Relaxed surfaces of SrGe4 (R-3m)

Miller indices refer to the conventional cell with roughly a = 4.1 Å, c = 25.6 Å. A slab's termination, or an adsorbate's site, needn't be the most stable one. Unless it was free, the lattice is the bulk crystal's, which may come from another functional.

A (10-14) slab (20 Ge and 5 Sr atoms), relaxed in r2SCAN:
25
Lattice="4.0486 0 0 0 9.8503 0 0 0 28.9183" pbc="T T F"
Ge 2.024 7.981 7.639
Ge 0 9.251 8.074
Sr 0 5.519 8.189
Ge 2.024 3.077 8.517
Ge 0 1.689 9.044
Ge 2.024 4.155 10.842
Sr 2.024 8.174 11.001
Ge 0 5.583 11.328
Ge 0 0.862 11.418
Ge 2.024 2.119 12.252
Ge 0 5.966 13.774
Ge 2.024 7.367 14.196
Sr 0 0 14.459
Ge 2.024 2.483 14.723
Ge 0 3.885 15.145
Ge 2.024 7.732 16.666
Ge 0 8.988 17.501
Ge 0 4.268 17.591
Sr 2.024 1.677 17.917
Ge 2.024 5.695 18.076
Ge 0 8.161 19.874
Ge 2.024 6.773 20.401
Sr 0 4.331 20.729
Ge 0 0.6 20.844
Ge 2.024 1.869 21.279

A (0001) slab (8 Ge and 2 Sr atoms), relaxed in r2SCAN:
10
Lattice="4.0486 0 0 -2.0243 3.5062 0 0 0 30.2678" pbc="T T F"
Ge 0 0 7.77
Ge 0 2.337 8.603
Sr 2.024 1.169 10.792
Ge 0 0 12.986
Ge 0 2.337 13.897
Ge 0 2.337 16.371
Ge 2.024 1.169 17.282
Sr 0 0 19.476
Ge 0 2.337 21.665
Ge 2.024 1.169 22.498

A (10-11) slab (16 Ge and 4 Sr atoms), relaxed in r2SCAN:
20
Lattice="4.0486 0 0 -2.0243 8.7487 0 0 0 28.9689" pbc="T T F"
Ge 2.024 4.494 8.231
Ge 0 5.968 8.419
Sr 2.024 8.378 9.099
Ge 2.024 2.445 9.884
Ge 0 5.701 10.921
Ge 0 3.212 11.217
Ge 2.024 6.849 11.892
Sr 2.024 0.552 12.642
Ge 0 2.734 13.699
Ge 2.024 6.311 14.322
Ge 2.024 3.843 14.647
Ge 0 7.42 15.27
Sr 0 0.853 16.327
Ge 2.024 3.305 17.077
Ge 0 6.942 17.752
Ge 0 4.453 18.048
Ge 2.024 7.709 19.085
Sr 2.024 1.776 19.869
Ge 0 4.186 20.549
Ge 2.024 5.66 20.738
